Relaxed point defects in MgGaAgTe3 (C2221)

Each is one defect in a periodic cell, named by the atoms that it adds and removes. Nearby atoms may have rearranged, and its site needn't be the most stable one. Unless it was free, the lattice is the bulk crystal's, which may come from another functional.

Ag in place of one Te atom (Ag9Ga8Mg8Te23, charge +1), relaxed in r2SCAN:
48
Lattice="9.276 -3.2287 -6.3478 9.276 -3.2287 6.3478 -9.276 -9.6861 0" pbc="T T T"
Te 3.146 -11.394 -4.918
Te 9.26 -4.78 -4.789
Te 6.249 -8.135 -4.647
Ga 7.91 -9.592 -3.221
Mg 4.576 -6.433 -3.205
Ag 10.959 -6.349 -3.243
Ga 7.806 -3.276 -3.163
Mg 4.656 -12.897 -3.08
Ag 1.901 -10.135 -2.878
Te -2.949 -7.989 -1.798
Te 9.355 -8.039 -1.65
Te 6.238 -4.803 -1.698
Te 6.387 -11.11 -1.587
Te 2.944 -7.981 -1.562
Te -0.012 -4.899 -1.636
Te -0.07 -11.413 -1.534
Te 3.053 -1.548 -1.464
Te 12.316 -4.748 -1.433
Ag 7.543 -13.195 -0.172
Mg -4.518 -6.437 -0.073
Ga 1.433 -12.936 0.042
Ga -7.774 -9.715 0.028
Ag -1.627 -9.642 0.014
Mg 4.599 -9.579 0.001
Ag 7.689 -6.513 0.001
Mg 13.953 -6.471 0.024
Ga 1.419 -6.444 -0.03
Ag -1.615 -3.241 -0.024
Mg 4.73 -3.205 0.016
Ga 10.612 -9.675 0.09
Ag 8.229 -10.41 0.638
Te 3.014 -11.345 1.444
Te 3.007 -4.901 1.417
Te 12.247 -8.141 1.475
Te 0.005 -7.996 1.577
Te 9.256 -4.809 1.601
Te 6.162 -8.063 1.739
Te 6.233 -14.6 1.76
Te -3 -11.335 1.756
Ga 7.888 -9.654 3.065
Mg 4.565 -12.869 3.18
Ag 1.621 -9.651 3.158
Ag 10.875 -6.434 3.192
Ga 7.828 -3.244 3.189
Mg 4.449 -6.404 3.258
Te 6.23 -4.774 4.646
Te 0.086 -11.401 4.732
Te 2.934 -8.012 4.971

Ag in place of one Te atom (Ag9Ga8Mg8Te23, charge +3), loosely relaxed in r2SCAN:
48
Lattice="9.276 -3.2287 -6.3478 9.276 -3.2287 6.3478 -9.276 -9.6861 0" pbc="T T T"
Te 3.026 -11.273 -4.905
Te 9.389 -4.753 -4.769
Te 6.329 -8.055 -4.623
Ga 7.888 -3.211 -3.252
Mg 4.554 -12.879 -3.237
Ga 7.812 -9.657 -3.192
Ag 1.592 -9.593 -3.192
Mg 4.616 -6.38 -3.249
Ag 10.96 -6.462 -3.13
Ga -1.027 -6.835 -2.82
Te 6.323 -11.28 -1.766
Te 6.274 -4.708 -1.817
Te 0.055 -11.361 -1.644
Te 9.322 -8.173 -1.609
Te -2.945 -8.131 -1.62
Te 0.034 -4.846 -1.606
Te 3 -7.845 -1.538
Te 12.345 -4.745 -1.457
Te 3.082 -1.489 -1.494
Mg 4.292 -9.978 -0.554
Ag 8.113 -6.082 -0.413
Ag 7.705 -13.045 -0.15
Mg 4.807 -3.143 -0.104
Ga 1.353 -13.018 -0.048
Ga -7.76 -9.646 -0.022
Ga 1.457 -6.395 0.035
Mg 14.07 -6.425 -0.043
Ag -1.43 -9.9 0.15
Ga 10.682 -9.615 0.116
Mg -4.484 -6.388 0.114
Ag -1.491 -3.183 0.064
Te 3.025 -4.752 1.304
Te 2.993 -11.387 1.376
Te 12.327 -8.071 1.413
Te 9.186 -11.285 1.492
Te -0.032 -7.946 1.53
Te 6.34 -14.586 1.64
Te 9.294 -4.813 1.654
Te -3.053 -11.387 1.752
Mg 4.616 -13.019 3.04
Ag 1.517 -9.548 3.113
Ag 10.973 -6.444 3.201
Ga 7.816 -3.216 3.168
Mg 4.014 -5.75 3.576
Ag 4.118 -10.188 3.659
Te 6.341 -4.822 4.646
Te 0.081 -11.377 4.676
Te 3.045 -7.926 4.944

Ag in place of one Te atom (Ag9Ga8Mg8Te23, charge -1), relaxed in r2SCAN:
48
Lattice="9.276 -3.2287 -6.3478 9.276 -3.2287 6.3478 -9.276 -9.6861 0" pbc="T T T"
Te 2.941 -11.269 -4.849
Te 9.252 -4.731 -4.76
Te 6.22 -8.086 -4.603
Ga 7.879 -9.578 -3.178
Ag 10.897 -6.398 -3.219
Mg 4.526 -6.33 -3.237
Mg 4.596 -12.794 -3.138
Ga 7.796 -3.22 -3.139
Ag 1.551 -9.733 -3.017
Te 6.322 -11.148 -1.669
Te 6.261 -4.793 -1.675
Te 9.401 -8.126 -1.646
Te -0.128 -4.993 -1.595
Te -0.074 -11.368 -1.511
Te -3.223 -8.1 -1.495
Te 2.982 -7.928 -1.523
Te 12.324 -4.732 -1.478
Te 2.931 -1.595 -1.48
Ag 7.628 -13.012 -0.109
Ga 10.706 -10.027 -0.102
Ga 1.466 -12.914 0.017
Ga -7.824 -9.666 0.015
Mg 4.711 -9.557 -0.009
Ag 7.755 -6.549 -0.028
Mg -4.646 -6.353 0.023
Ga 1.425 -6.374 -0.017
Mg 13.968 -6.439 0.036
Ag -1.583 -3.232 0.011
Mg 4.703 -3.176 -0.018
Ag -1.605 -9.663 0.11
Te 12.252 -8.153 1.336
Te 3.057 -11.336 1.41
Te 3.063 -4.874 1.433
Ag 9.308 -11.224 1.541
Te 0.02 -7.955 1.594
Te 9.277 -4.774 1.593
Te 6.407 -8.265 1.722
Te 6.26 -14.528 1.757
Te -3.062 -11.343 1.777
Mg 4.786 -6.444 2.981
Ag 1.679 -9.625 3.136
Mg 4.502 -12.893 3.227
Ga 7.864 -10.184 3.244
Ag 10.807 -6.612 3.168
Ga 7.835 -3.215 3.193
Te 6.273 -4.748 4.647
Te 0.078 -11.322 4.716
Te 3.253 -7.953 4.665

Ag in place of one Te atom (Ag9Ga8Mg8Te23, charge -3), loosely relaxed in r2SCAN:
48
Lattice="9.276 -3.2287 -6.3478 9.276 -3.2287 6.3478 -9.276 -9.6861 0" pbc="T T T"
Te 3.103 -11.403 -4.974
Te 9.253 -4.71 -4.765
Te 6.197 -8.122 -4.641
Ga 7.775 -9.682 -3.153
Mg 4.566 -6.315 -3.218
Ga 7.726 -3.096 -3.225
Mg 4.534 -12.968 -3.125
Ag 1.694 -9.866 -3.064
Ag 10.644 -6.471 -2.943
Te 6.184 -11.179 -1.683
Te -2.806 -7.886 -1.724
Te 6.293 -4.752 -1.732
Te -0.039 -11.407 -1.598
Te 3.044 -1.493 -1.616
Te 3.017 -7.91 -1.515
Te 0.061 -4.925 -1.505
Te 8.988 -8.143 -1.354
Te 12.19 -4.71 -1.434
Ag 7.782 -12.907 -0.123
Ga 10.795 -9.755 -0.116
Ga -7.807 -9.701 -0.065
Mg -4.543 -6.445 -0.133
Mg 13.847 -6.403 -0.081
Mg 4.659 -3.212 -0.072
Mg 5.018 -9.125 -0.02
Ag -1.57 -3.214 0.009
Ag -1.509 -9.732 0.06
Ga 1.506 -6.377 0.071
Ga 1.358 -12.892 0.5
Ag 7.03 -7.449 1.191
Te 3.432 -11 1.426
Te 12.207 -8.081 1.426
Te 9.573 -11.462 1.469
Te 8.744 -5.22 1.501
Te 6.184 -14.502 1.581
Te 0.029 -7.973 1.649
Te 2.969 -4.77 1.567
Te -3.056 -11.397 1.732
Ag 5.513 -9.302 2.597
Ga 8.193 -9.333 2.598
Mg 4.916 -6.497 2.654
Ag 10.682 -6.364 3.148
Ga 7.713 -3.465 3.141
Mg 4.713 -12.694 3.186
Ag 1.696 -9.712 3.187
Te -0.004 -11.481 4.595
Te 3.218 -7.874 4.675
Te 6.11 -4.865 4.676

Ag in place of one Te atom (Ag9Ga8Mg8Te23, charge -2, atomic moments summing to 0.5 μB), loosely relaxed in r2SCAN:
48
Lattice="9.276 -3.2287 -6.3478 9.276 -3.2287 6.3478 -9.276 -9.6861 0" pbc="T T T"
Te 3.083 -11.362 -4.984
Te 9.263 -4.723 -4.769
Te 6.213 -8.125 -4.643
Mg 4.528 -12.944 -3.158
Ga 7.788 -9.676 -3.152
Mg 4.588 -6.323 -3.219
Ga 7.743 -3.139 -3.2
Ag 1.647 -9.796 -3.145
Ag 10.671 -6.481 -2.98
Te -2.789 -7.882 -1.768
Te 6.207 -11.204 -1.698
Te 6.315 -4.794 -1.7
Te -0.021 -11.376 -1.627
Te 3.064 -1.475 -1.592
Te 3.024 -7.925 -1.531
Te 0.094 -4.881 -1.508
Te 12.207 -4.716 -1.462
Te 9.02 -8.124 -1.376
Ag 7.771 -12.898 -0.072
Ga -7.812 -9.692 -0.059
Ga 10.8 -9.698 -0.104
Mg 4.966 -9.238 -0.061
Mg -4.525 -6.437 -0.127
Mg 13.876 -6.403 -0.1
Mg 4.672 -3.222 -0.081
Ag -1.578 -3.213 0.014
Ag -1.498 -9.758 0.072
Ga 1.518 -6.406 0.052
Ga 1.371 -12.895 0.379
Ag 7.102 -7.47 1.242
Te 3.331 -11.026 1.448
Te 12.247 -8.07 1.424
Te 9.473 -11.319 1.498
Te 8.832 -5.176 1.518
Te 2.988 -4.804 1.544
Te 6.204 -14.537 1.603
Te 0.016 -7.968 1.626
Te -3.056 -11.401 1.724
Ag 5.445 -9.312 2.562
Mg 4.858 -6.533 2.731
Ga 8.086 -9.351 2.808
Ag 10.755 -6.356 3.144
Ga 7.733 -3.438 3.144
Mg 4.704 -12.723 3.154
Ag 1.618 -9.702 3.204
Te -0.027 -11.464 4.633
Te 6.132 -4.877 4.649
Te 3.175 -7.907 4.699

Ag in place of one Mg atom (Ag9Ga8Mg7Te24, charge -1), relaxed in r2SCAN:
48
Lattice="9.276 -3.2287 -6.3478 9.276 -3.2287 6.3478 -9.276 -9.6861 0" pbc="T T T"
Te 3.018 -11.35 -4.889
Te 9.276 -4.77 -4.764
Te 6.246 -8.142 -4.633
Mg 4.595 -12.899 -3.176
Ga 7.8 -9.737 -3.169
Ag 1.577 -9.647 -3.173
Mg 4.541 -6.476 -3.172
Ag 10.856 -6.461 -3.166
Ga 7.816 -3.227 -3.162
Te 6.263 -11.264 -1.719
Te -3.021 -8.02 -1.721
Te 6.253 -4.804 -1.72
Te 0.015 -11.377 -1.594
Te 9.267 -8.152 -1.604
Te -0.004 -4.911 -1.587
Te 3.031 -8.019 -1.462
Te 12.298 -4.77 -1.469
Te 3.036 -1.562 -1.463
Ga 1.487 -12.892 0.042
Ag 7.696 -12.919 -0.008
Ga -7.803 -9.692 -0.001
Ag -1.563 -9.688 -0.001
Ag 4.745 -9.685 -0.009
Ga 10.727 -9.681 0
Mg -4.567 -6.459 -0.014
Ga 1.488 -6.474 -0.037
Ag 7.695 -6.478 0.015
Mg 13.976 -6.444 -0.009
Mg 4.709 -3.253 0
Ag -1.58 -3.241 0.013
Te 3.029 -11.338 1.448
Te 12.297 -8.117 1.454
Te 3.024 -4.906 1.465
Te 9.257 -11.213 1.581
Te 0.02 -8 1.573
Te 9.266 -4.775 1.581
Te 6.249 -14.588 1.717
Te -3.021 -11.37 1.699
Te 6.253 -8.123 1.708
Mg 4.545 -12.889 3.149
Ag 1.581 -9.71 3.169
Ga 7.791 -9.647 3.16
Mg 4.591 -6.474 3.16
Ag 10.842 -6.453 3.182
Ga 7.815 -3.238 3.178
Te 6.247 -4.788 4.645
Te 0 -11.386 4.764
Te 3.016 -8.01 4.882

Ag in place of one Ga atom (Ag9Ga7Mg8Te24, charge -2), relaxed in r2SCAN:
48
Lattice="9.276 -3.2287 -6.3478 9.276 -3.2287 6.3478 -9.276 -9.6861 0" pbc="T T T"
Te 3.077 -11.29 -4.825
Te 9.239 -4.85 -4.678
Te 6.257 -8.116 -4.636
Mg 4.566 -12.836 -3.196
Ga 7.79 -9.68 -3.159
Mg 4.57 -6.462 -3.17
Ga 7.824 -3.359 -3.157
Ag 1.634 -9.7 -3.12
Ag 10.816 -6.437 -3.092
Te 6.251 -11.216 -1.668
Te -3.039 -8.03 -1.731
Te 6.234 -4.855 -1.653
Te -0.013 -11.406 -1.589
Te 9.291 -8.196 -1.556
Te -0.009 -4.868 -1.62
Te 3.086 -1.603 -1.567
Te 12.341 -4.769 -1.45
Te 2.992 -7.958 -1.421
Mg 4.639 -3.227 -0.089
Ga 1.47 -12.917 -0.001
Ag 7.726 -12.935 -0.025
Ga 10.753 -9.763 -0.001
Ag -7.85 -9.688 -0.014
Ag -1.6 -9.716 -0.002
Mg 4.675 -9.663 -0.003
Ag 7.74 -6.485 0.033
Mg 14.018 -6.468 -0.008
Ga 1.43 -6.381 0.022
Ag -1.585 -3.191 0.013
Mg -4.571 -6.499 0.061
Te 12.31 -8.169 1.42
Te 3.049 -11.37 1.459
Te 3.001 -4.866 1.498
Te 9.282 -11.262 1.617
Te -0.037 -7.961 1.554
Te 9.265 -4.739 1.586
Te 6.324 -14.643 1.694
Te -3.127 -11.357 1.652
Te 6.244 -8.135 1.721
Mg 4.603 -13.013 3.137
Ag 1.539 -9.672 3.107
Ag 10.907 -6.455 3.123
Ga 7.8 -3.1 3.132
Ga 7.818 -9.699 3.189
Mg 4.57 -6.436 3.181
Te -0.052 -11.295 4.646
Te 6.271 -4.76 4.589
Te 3.041 -8.057 4.856

Ag in place of one Ga atom (Ag9Ga7Mg8Te24, charge -1, atomic moments summing to 0.7 μB), relaxed in r2SCAN:
48
Lattice="9.276 -3.2287 -6.3478 9.276 -3.2287 6.3478 -9.276 -9.6861 0" pbc="T T T"
Te 3.077 -11.29 -4.829
Te 9.225 -4.861 -4.689
Te 6.266 -8.118 -4.619
Mg 4.557 -12.846 -3.177
Ga 7.815 -9.681 -3.161
Mg 4.577 -6.461 -3.158
Ag 1.635 -9.694 -3.116
Ag 10.818 -6.446 -3.101
Ga 7.836 -3.346 -3.138
Te 6.299 -11.256 -1.676
Te -3.037 -8.023 -1.717
Te -0.006 -11.394 -1.587
Te 9.283 -8.18 -1.554
Te -0.005 -4.887 -1.621
Te 6.215 -4.814 -1.646
Te 3.039 -1.568 -1.594
Te 3.017 -7.972 -1.42
Te 12.323 -4.775 -1.45
Mg 4.619 -3.189 -0.064
Ag 7.744 -12.957 -0.007
Ga 1.468 -12.912 0.003
Ga 10.747 -9.75 -0.002
Ag -7.872 -9.671 0.005
Ag -1.597 -9.711 -0.005
Mg 4.705 -9.681 -0.007
Ag 7.715 -6.478 0.022
Mg 14.007 -6.47 -0.004
Ga 1.45 -6.392 0.012
Ag -1.583 -3.219 0.001
Mg -4.572 -6.475 0.059
Te 12.311 -8.17 1.433
Te 3.042 -11.356 1.454
Te -0.029 -7.961 1.542
Te 2.999 -4.86 1.492
Te 9.29 -11.264 1.615
Te 9.265 -4.754 1.574
Te 6.326 -14.648 1.699
Te -3.112 -11.34 1.666
Te 6.249 -8.139 1.719
Mg 4.612 -12.97 3.128
Ag 1.532 -9.66 3.099
Ag 10.891 -6.47 3.117
Ga 7.78 -3.156 3.114
Ga 7.812 -9.704 3.19
Mg 4.568 -6.439 3.174
Te -0.038 -11.322 4.618
Te 6.268 -4.774 4.606
Te 3.03 -8.046 4.855

Mg in place of one Te atom (Ag8Ga8Mg9Te23, charge +2), relaxed in r2SCAN:
48
Lattice="9.276 -3.2287 -6.3478 9.276 -3.2287 6.3478 -9.276 -9.6861 0" pbc="T T T"
Te 3.055 -11.423 -4.876
Te 9.231 -4.769 -4.794
Te 6.214 -8.134 -4.666
Ga 7.925 -9.533 -3.287
Ag 11.005 -6.242 -3.294
Mg 4.605 -6.372 -3.214
Ga 7.814 -3.268 -3.156
Mg 4.622 -12.914 -3.103
Ag 1.913 -10.074 -2.835
Te 9.47 -8.076 -1.756
Te 6.28 -4.812 -1.67
Te 6.41 -11.119 -1.611
Te -3.058 -8.13 -1.627
Te 0.098 -4.845 -1.601
Te -0.049 -11.418 -1.539
Te 2.997 -7.945 -1.539
Te 12.36 -4.765 -1.414
Te 3.027 -1.571 -1.446
Ag 7.403 -13.383 -0.332
Ag 7.825 -6.565 -0.116
Ga 1.425 -12.974 0.007
Ga -7.831 -9.721 0.008
Mg 4.516 -9.698 -0.036
Mg -4.621 -6.48 0.027
Ga 1.456 -6.479 0.032
Mg 14.017 -6.496 0.036
Ag -1.59 -3.277 -0.003
Mg 4.755 -3.201 -0.004
Ag -1.545 -9.739 0.102
Mg 8.094 -9.645 0.175
Ga 10.674 -10.009 0.266
Te 12.306 -8.183 1.396
Te 3.02 -4.868 1.411
Te 2.95 -11.369 1.453
Te 0.012 -8.006 1.585
Te 9.274 -4.853 1.575
Te 6.233 -8.153 1.722
Te 6.233 -14.59 1.783
Te -3.013 -11.367 1.777
Mg 4.477 -12.921 3.137
Ag 10.995 -6.439 3.086
Ag 1.647 -9.615 3.18
Ga 7.848 -3.288 3.154
Mg 4.45 -6.302 3.259
Ga 7.416 -9.35 3.747
Te 6.291 -4.804 4.645
Te 0.095 -11.417 4.665
Te 3.069 -8.02 4.899

Mg in place of one Te atom (Ag8Ga8Mg9Te23, charge +4), relaxed in r2SCAN:
48
Lattice="9.276 -3.2287 -6.3478 9.276 -3.2287 6.3478 -9.276 -9.6861 0" pbc="T T T"
Te 2.843 -11.215 -4.831
Te 9.22 -4.764 -4.765
Te 6.201 -8.11 -4.621
Mg 4.439 -12.903 -3.282
Ga 7.656 -9.741 -3.195
Ag 1.265 -9.479 -3.213
Ga 7.779 -3.226 -3.197
Mg 4.572 -6.436 -3.149
Ag 10.68 -6.386 -3.05
Ga -1.085 -7.063 -2.671
Te 6.194 -11.344 -1.737
Te -3.121 -8.168 -1.652
Te 6.256 -4.8 -1.715
Te -0.058 -11.387 -1.597
Te 9.273 -8.29 -1.564
Te -0.092 -4.902 -1.642
Te 2.865 -7.894 -1.534
Te 12.262 -4.778 -1.476
Te 3.082 -1.445 -1.366
Mg 4.142 -10.055 -0.525
Ag 8.14 -6.187 -0.333
Ag 7.56 -13.111 -0.077
Ga 10.92 -9.838 -0.089
Mg 14.004 -6.415 -0.074
Ga 1.424 -12.93 -0.048
Mg 4.735 -3.235 -0.032
Ag -1.609 -9.811 0.071
Ga -7.87 -9.65 0.053
Mg -4.568 -6.51 0.079
Ga 1.426 -6.437 0.102
Ag -1.615 -3.239 0.076
Te 9.015 -11.112 1.374
Te 12.268 -8.114 1.43
Te 2.843 -4.7 1.402
Te 2.858 -11.342 1.483
Te -0.115 -7.979 1.559
Mg 9.384 -7.843 1.608
Te 6.184 -14.622 1.722
Te -3.103 -11.397 1.739
Te 9.254 -4.769 1.686
Mg 4.482 -12.94 3.056
Ag 1.392 -9.657 3.154
Ga 7.67 -3.212 3.246
Ag 10.941 -6.312 3.355
Mg 4.085 -5.995 3.396
Te 6.229 -4.893 4.647
Te -0.04 -11.416 4.733
Te 3.08 -8.151 4.767

Mg in place of one Te atom (Ag8Ga8Mg9Te23, charge -2), loosely relaxed in r2SCAN:
48
Lattice="9.276 -3.2287 -6.3478 9.276 -3.2287 6.3478 -9.276 -9.6861 0" pbc="T T T"
Te 3.117 -11.419 -4.988
Te 9.28 -4.699 -4.799
Te 6.27 -8.118 -4.639
Mg 4.601 -6.311 -3.251
Ga 7.843 -9.706 -3.18
Ga 7.769 -3.097 -3.244
Mg 4.542 -12.966 -3.117
Ag 1.757 -9.863 -3.062
Ag 10.674 -6.422 -2.95
Te -2.844 -7.905 -1.764
Te 6.319 -4.747 -1.769
Te 6.25 -11.194 -1.706
Te 3.018 -1.507 -1.669
Te -0.016 -11.385 -1.618
Te 0.049 -4.977 -1.57
Te 3.087 -7.911 -1.529
Te 9.049 -8.138 -1.424
Te 12.177 -4.668 -1.416
Ag 7.86 -12.915 -0.156
Ga -7.801 -9.69 -0.108
Ga 10.765 -9.683 -0.085
Mg 5.076 -9.174 -0.066
Mg 13.841 -6.336 -0.059
Mg 4.678 -3.19 -0.139
Mg -4.507 -6.444 -0.034
Ga 1.521 -6.397 0.014
Ag -1.514 -3.237 -0.012
Ag -1.485 -9.764 0.074
Ga 1.24 -12.974 0.532
Te 3.446 -11.027 1.356
Te 12.221 -8.062 1.421
Te 9.611 -11.455 1.463
Ag 6.793 -7.588 1.548
Te 8.597 -5.332 1.531
Te 2.901 -4.681 1.474
Te 6.259 -14.485 1.556
Te 0.08 -7.995 1.611
Te -3.066 -11.4 1.721
Ga 8.095 -9.503 2.662
Mg 4.829 -6.206 2.724
Mg 5.085 -9.325 2.884
Mg 4.698 -12.782 3.122
Ag 10.635 -6.364 3.113
Ga 7.713 -3.457 3.132
Ag 1.818 -9.66 3.173
Te 0.05 -11.458 4.526
Te 3.296 -7.829 4.719
Te 6.143 -4.791 4.759

Mg in place of one Te atom (Ag8Ga8Mg9Te23, charge -4), loosely relaxed in r2SCAN:
48
Lattice="9.276 -3.2287 -6.3478 9.276 -3.2287 6.3478 -9.276 -9.6861 0" pbc="T T T"
Te 3.065 -11.356 -4.941
Te 9.263 -4.667 -4.757
Te 6.124 -8.102 -4.698
Mg 4.521 -6.228 -3.266
Ga 7.741 -9.55 -3.168
Ga 7.742 -3.069 -3.179
Mg 4.52 -12.967 -3.141
Ag 1.567 -9.807 -3.06
Ag 10.557 -6.466 -2.873
Te 6.206 -11.193 -1.777
Te -2.817 -8.132 -1.675
Te 6.227 -4.667 -1.729
Te 2.948 -1.49 -1.629
Te 0.03 -11.476 -1.512
Te 3.017 -7.877 -1.542
Te 8.564 -7.833 -1.395
Te 0.06 -4.952 -1.437
Te 12.219 -4.746 -1.433
Ga 10.656 -9.744 -0.52
Mg 5.127 -9.068 -0.179
Ag 7.822 -12.828 -0.12
Ga -7.828 -9.635 -0.065
Mg -4.466 -6.547 -0.13
Mg 4.614 -3.136 -0.082
Mg 13.823 -6.429 0.016
Ag -1.556 -3.202 0.049
Ga 1.574 -6.371 0.113
Ag -1.359 -9.75 0.169
Ga 1.363 -13.038 0.568
Te 3.559 -11.051 1.297
Ag 6.954 -7.7 1.259
Te 12.151 -8.086 1.391
Te 9.496 -11.359 1.548
Te 6.255 -14.502 1.552
Te 8.631 -5.3 1.559
Te 2.99 -4.709 1.613
Te -3.045 -11.385 1.732
Te 0.109 -7.913 1.739
Mg 5.082 -6.335 2.563
Ga 8.128 -9.493 2.816
Mg 5.365 -9.444 2.789
Mg 4.677 -12.825 3.132
Ag 1.889 -9.73 3.123
Ag 10.659 -6.448 3.122
Ga 7.729 -3.434 3.174
Te 3.683 -8.006 4.451
Te 0.044 -11.387 4.559
Te 6.141 -4.808 4.73

Mg in place of one Te atom (Ag8Ga8Mg9Te23, charge +1, atomic moments summing to 0.6 μB), relaxed in r2SCAN:
48
Lattice="9.276 -3.2287 -6.3478 9.276 -3.2287 6.3478 -9.276 -9.6861 0" pbc="T T T"
Te 3.11 -11.377 -4.897
Te 9.232 -4.746 -4.786
Te 6.229 -8.128 -4.61
Ag 10.952 -6.261 -3.256
Ga 7.921 -9.584 -3.244
Mg 4.594 -6.374 -3.179
Mg 4.633 -12.888 -3.089
Ga 7.807 -3.248 -3.145
Ag 1.873 -10.105 -2.857
Te -2.992 -8.05 -1.698
Te 9.422 -8.083 -1.679
Te 6.279 -4.798 -1.652
Te 6.394 -11.098 -1.557
Te 2.915 -7.931 -1.582
Te -0.076 -4.908 -1.605
Te -0.062 -11.419 -1.501
Te 3.014 -1.574 -1.465
Te 12.345 -4.753 -1.419
Ag 7.429 -13.342 -0.292
Ga 1.432 -12.969 0.046
Ga -7.786 -9.709 0.024
Mg 4.499 -9.57 -0.017
Ag 7.704 -6.629 -0.021
Mg -4.5 -6.455 -0.035
Mg 14.004 -6.467 0.038
Ga 1.396 -6.402 -0.025
Ag -1.622 -3.255 0.021
Mg 4.727 -3.189 0.016
Ag -1.609 -9.674 0.066
Ga 10.754 -9.903 0.157
Mg 8.079 -9.714 0.383
Te 3.002 -11.373 1.447
Te 12.303 -8.139 1.443
Te 2.976 -4.85 1.424
Te 0.024 -7.996 1.583
Te 9.263 -4.864 1.588
Te 6.12 -8.118 1.741
Te 6.222 -14.576 1.793
Te -3.007 -11.347 1.781
Ga 7.966 -9.884 3.117
Mg 4.538 -12.869 3.22
Ag 1.651 -9.64 3.161
Ag 10.866 -6.52 3.199
Mg 4.486 -6.326 3.194
Ga 7.84 -3.286 3.164
Te 0.095 -11.415 4.686
Te 6.261 -4.783 4.654
Te 3.096 -8.029 4.874

Mg in place of one Te atom (Ag8Ga8Mg9Te23, charge +3, atomic moments summing to 0.7 μB), relaxed in r2SCAN:
48
Lattice="9.276 -3.2287 -6.3478 9.276 -3.2287 6.3478 -9.276 -9.6861 0" pbc="T T T"
Te 2.777 -11.173 -4.784
Te 9.227 -4.738 -4.771
Te 6.168 -8.086 -4.644
Mg 4.42 -12.88 -3.291
Ga 7.666 -9.693 -3.229
Mg 4.553 -6.373 -3.2
Ga 7.767 -3.211 -3.211
Ag 1.21 -9.396 -3.117
Ag 10.735 -6.389 -3.127
Ga -0.673 -7.687 -2.162
Te 6.199 -11.318 -1.774
Te -3.279 -7.981 -1.8
Te 6.268 -4.795 -1.714
Te -0.112 -11.39 -1.554
Te 9.293 -8.264 -1.644
Te -0.166 -4.996 -1.598
Te 2.956 -7.854 -1.486
Te 12.245 -4.768 -1.491
Te 2.996 -1.499 -1.384
Mg 4.153 -10.076 -0.507
Ag 8.122 -6.264 -0.29
Ga 10.903 -9.889 -0.199
Ag 7.62 -13.014 -0.075
Ag -1.75 -9.605 -0.069
Mg 4.763 -3.17 -0.053
Ga 1.378 -12.968 -0.034
Ga -7.876 -9.618 0.041
Mg 13.972 -6.384 -0.038
Mg -4.614 -6.52 0.099
Ga 1.445 -6.338 0.076
Ag -1.593 -3.236 0.072
Te 9.045 -10.989 1.318
Te 12.217 -8.121 1.369
Te 2.949 -4.701 1.415
Te 2.857 -11.401 1.47
Te -0.097 -7.94 1.52
Te 6.212 -14.571 1.702
Te -3.07 -11.318 1.707
Te 9.228 -4.816 1.702
Mg 9.297 -8.137 1.758
Mg 4.468 -12.985 3.118
Ag 1.407 -9.652 3.089
Ga 7.685 -3.18 3.215
Ag 10.833 -6.442 3.405
Mg 4.194 -6.013 3.392
Te -0.035 -11.378 4.713
Te 3.129 -8.164 4.687
Te 6.254 -4.821 4.682

Mg in place of one Te atom (Ag8Ga8Mg9Te23, charge -1, atomic moments summing to 0.5 μB), relaxed in r2SCAN:
48
Lattice="9.276 -3.2287 -6.3478 9.276 -3.2287 6.3478 -9.276 -9.6861 0" pbc="T T T"
Te 3.083 -11.368 -4.987
Te 9.293 -4.704 -4.805
Te 6.293 -8.116 -4.637
Mg 4.532 -12.942 -3.151
Ga 7.862 -9.7 -3.183
Mg 4.631 -6.322 -3.236
Ga 7.777 -3.133 -3.233
Ag 1.679 -9.785 -3.137
Ag 10.695 -6.434 -3.011
Te -2.846 -7.909 -1.788
Te 6.274 -11.221 -1.732
Te 6.351 -4.779 -1.741
Te -0.016 -11.358 -1.644
Te 0.088 -4.934 -1.563
Te 3.046 -1.497 -1.644
Te 3.094 -7.937 -1.543
Te 12.185 -4.687 -1.454
Te 9.071 -8.109 -1.447
Ag 7.846 -12.93 -0.144
Ga -7.793 -9.686 -0.101
Ga 10.748 -9.619 -0.066
Mg 5.035 -9.293 -0.1
Mg 13.856 -6.336 -0.072
Mg 4.708 -3.202 -0.146
Mg -4.486 -6.44 -0.013
Ga 1.54 -6.434 0.002
Ag -1.508 -3.24 -0.004
Ag -1.476 -9.79 0.097
Ga 1.236 -12.987 0.393
Te 3.351 -11.082 1.346
Te 12.261 -8.064 1.427
Te 9.478 -11.324 1.485
Te 8.668 -5.299 1.548
Te 2.933 -4.718 1.452
Te 6.272 -14.515 1.564
Te 0.078 -7.998 1.593
Ag 6.805 -7.584 1.584
Te -3.067 -11.407 1.719
Ga 8.032 -9.472 2.848
Mg 4.991 -9.364 2.879
Mg 4.769 -6.199 2.859
Mg 4.686 -12.815 3.088
Ag 10.709 -6.358 3.102
Ga 7.747 -3.419 3.133
Ag 1.789 -9.653 3.165
Te 0.061 -11.44 4.55
Te 3.266 -7.86 4.75
Te 6.192 -4.779 4.758
